Computed properties of Cu2ZnCdGa2S6 (P1)

Cu2ZnCdGa2S6 was derived from CuCdGaS3 (Cm; itself a constructed crystal) by rearranging the Cu and Cd atoms into a pattern of space group P1, then replacing 50% of the Cd by Zn in an ordered pattern.

Our DFT code relaxed the cell in HSE06, with our DFT code's soft PAW datasets, plane waves to 420 eV, Gaussian smearing of 0.02 eV, and energies, forces and stresses corrected to twice the k-points along each axis by r2SCAN's change. A copy was also relaxed with r2SCAN (our DFT code) and the machine-learned potential PET-OMat-S.

Computing times, on virtual CPUs of a shared AMD EPYC server
Method | k-points | One run
HSE06 (our DFT code) | 3×3×3 | 1.7 min on 2 CPUs
r2SCAN (our DFT code) | 5×5×5 | 4.8 min on 1 CPU
MVS (VASP) | 5×5×5 | not given
r2SCAN+D4 (our DFT code) | 5×5×5 | 2.1 min on 1 CPU
HSEsol (our DFT code) | 3×3×3 | 80 s on 2 CPUs
PET-OMat-S | n/a | under 1 s on 1 CPU
One run is the wall time to compute the 12-atom cell from scratch, at fixed geometry with those k-points, plus any analysis of its bands, orbitals and charges, which differs between methods. Semilocal runs correct the energies, forces and stresses of HSE06 (our DFT code) and HSEsol (our DFT code) for a coarse k-mesh, and a single run's time leaves them out.

The formation energy's elemental references include the S8 molecule. The HSE06 k-mesh is coarse, which can put its gap about 0.05 eV off.

The crystal is triclinic (P1). Its primitive cell in fractional coordinates:
a, b, c = 6.664, 6.664, 6.686 Å; α, β, γ = 100°, 79.86°, 60.28°
S 0.7029 0.9733 0.8655
S 0.2042 0.4903 0.3594
S 0.3745 0.6364 0.8747
S 0.8554 0.1249 0.3581
S 0.0367 0.3095 0.8982
S 0.565 0.7779 0.3607
Cu 0.0026 0.0014 0.9839
Cu 0.6693 0.6772 0.9848
Zn 0.5009 0.5121 0.5075
Ga 0.3336 0.3483 0.9752
Ga 0.8162 0.8549 0.4985
Cd 0.1581 0.1737 0.5032

Property | HSE06 | r2SCAN | PET-OMat-S
Band gap (eV) | 1.65 | 0.81 | n/a
Formation energy (eV/atom) | −0.756 | −0.762 | −0.606
Volume per atom (Å³) | 20.15 | 19.79 | 20.35
Bulk modulus (GPa) | 72 | 77 | 68

In HSE06 the gap is direct in this ordered cell. Local-orbital PBEsol in the program CP2K disagrees on the band gap, giving 0.27 eV. LDA in the program GPAW disagrees on the band gap, giving 0.30 eV.

At 0 K, PBEsol in our DFT code finds no imaginary vibration at the zone centre.